Relaxed structures: P-3m1 CaMg2As2(0001) on P-3m1 ZrSe2(0001)

3 cells of CaMg2As2(0001) on 4 of ZrSe2(0001), with [01-10] along [11-20]; the film is strained by +1.1% and +1.1% in the plane and −0.6% along its normal. The learned potential PET-MAD placed the film on the substrate, for up to three pairs of terminations. DFT then relaxed up to 6 Å on each side of the interface, with the rest of the substrate held and the rest of the film rigid, and the same atoms of each slab alone.

The interface (18 As, 9 Ca, 18 Mg, 32 Se and 16 Zr atoms), relaxed in r2SCAN+rVV10:
93
Lattice="7.5918 0 0 -3.7959 6.5747 0 0 0 57.6" pbc="T T F"
Se 1.899 1.095 7.18
Se 5.695 1.095 7.18
Se 0.001 4.383 7.18
Se 3.797 4.383 7.18
Zr 1.893 3.279 8.742
Zr 5.689 3.279 8.742
Zr -0.005 6.566 8.742
Zr 3.791 6.566 8.742
Se -0.002 2.193 10.3
Se 3.794 2.193 10.3
Se -1.899 5.48 10.3
Se 1.897 5.48 10.3
Se 1.898 1.096 13.319
Se 5.694 1.096 13.319
Se 0 4.383 13.319
Se 3.796 4.383 13.319
Zr 0 0 14.886
Zr 3.796 0 14.886
Zr -1.898 3.287 14.886
Zr 1.898 3.287 14.886
Se 0 2.192 16.454
Se 3.796 2.192 16.454
Se -1.898 5.479 16.454
Se 1.898 5.479 16.454
Se 1.898 1.096 19.511
Se 5.694 1.096 19.511
Se 0 4.383 19.511
Se 3.796 4.383 19.511
Zr 0 0 21.079
Zr 3.796 0 21.079
Zr -1.898 3.287 21.079
Zr 1.898 3.287 21.079
Se 0 2.192 22.646
Se 3.796 2.192 22.646
Se -1.898 5.479 22.646
Se 1.898 5.479 22.646
Se 3.79 4.403 25.648
Se 1.878 1.094 25.654
Se 5.697 1.092 25.653
Se -0.008 4.388 25.657
Zr 3.796 0.019 27.203
Zr 7.58 0.002 27.198
Zr 1.895 3.28 27.2
Zr 5.666 3.296 27.2
Se 0 2.202 28.818
Se 3.785 2.2 28.763
Se -1.914 5.474 28.826
Se 1.88 5.494 28.827
Mg 4.936 0.005 31.4
Mg 1.043 2.249 31.414
Mg 4.928 4.504 31.406
As 3.633 2.251 32.153
As 7.427 0.059 32.285
As -0.162 4.445 32.266
Ca 2.368 0.064 33.94
Ca 6.154 2.251 33.937
Ca 2.368 4.441 33.942
As 4.892 0.062 35.737
As 1.099 2.253 35.736
As 4.893 4.441 35.736
Mg 7.424 0.059 36.52
Mg 3.628 2.251 36.52
Mg -0.168 4.442 36.52
Mg 4.892 0.059 38.42
Mg 1.096 2.25 38.42
Mg 4.892 4.442 38.42
As 7.423 0.059 39.232
As 3.627 2.251 39.232
As -0.169 4.442 39.232
Ca 2.362 0.059 41.002
Ca 6.158 2.251 41.002
Ca 2.362 4.442 41.002
As 4.893 0.06 42.769
As 1.097 2.251 42.769
As 4.893 4.443 42.769
Mg 7.424 0.059 43.58
Mg 3.628 2.251 43.58
Mg -0.168 4.442 43.58
Mg 4.892 0.059 45.48
Mg 1.096 2.25 45.48
Mg 4.892 4.442 45.48
As 7.423 0.058 46.29
As 3.627 2.25 46.29
As -0.169 4.441 46.29
Ca 2.363 0.062 48.02
Ca 6.159 2.254 48.02
Ca 2.363 4.446 48.02
As 4.888 0.06 49.843
As 1.092 2.251 49.843
As 4.888 4.443 49.843
Mg 7.417 0.061 50.435
Mg 3.622 2.252 50.435
Mg -0.174 4.444 50.435

The strained slab of P-3m1 CaMg2As2(0001) alone (18 As, 9 Ca and 18 Mg atoms), relaxed in r2SCAN+rVV10:
45
Lattice="7.5918 0 0 -3.7959 6.5747 0 0 0 32" pbc="T T F"
Mg 4.885 0.068 6.564
Mg 1.089 2.261 6.565
Mg 4.886 4.452 6.565
As 7.417 0.066 7.164
As 3.621 2.258 7.16
As -0.175 4.45 7.164
Ca 2.357 0.064 8.981
Ca 6.152 2.256 8.98
Ca 2.356 4.448 8.982
As 4.887 0.065 10.711
As 1.091 2.256 10.711
As 4.886 4.448 10.711
Mg 7.417 0.066 11.521
Mg 3.621 2.257 11.521
Mg -0.175 4.449 11.521
Mg 4.886 0.065 13.421
Mg 1.09 2.256 13.421
Mg 4.886 4.448 13.421
As 7.417 0.066 14.233
As 3.621 2.257 14.233
As -0.175 4.449 14.233
Ca 2.355 0.066 16.003
Ca 6.151 2.257 16.003
Ca 2.355 4.449 16.003
As 4.887 0.066 17.77
As 1.091 2.258 17.77
As 4.887 4.449 17.77
Mg 7.417 0.066 18.581
Mg 3.621 2.257 18.581
Mg -0.175 4.449 18.581
Mg 4.886 0.065 20.481
Mg 1.09 2.256 20.481
Mg 4.886 4.448 20.481
As 7.417 0.065 21.291
As 3.621 2.256 21.291
As -0.175 4.448 21.291
Ca 2.357 0.069 23.021
Ca 6.153 2.26 23.021
Ca 2.357 4.452 23.021
As 4.881 0.066 24.844
As 1.085 2.258 24.844
As 4.881 4.449 24.844
Mg 7.411 0.067 25.436
Mg 3.615 2.259 25.436
Mg -0.181 4.45 25.436
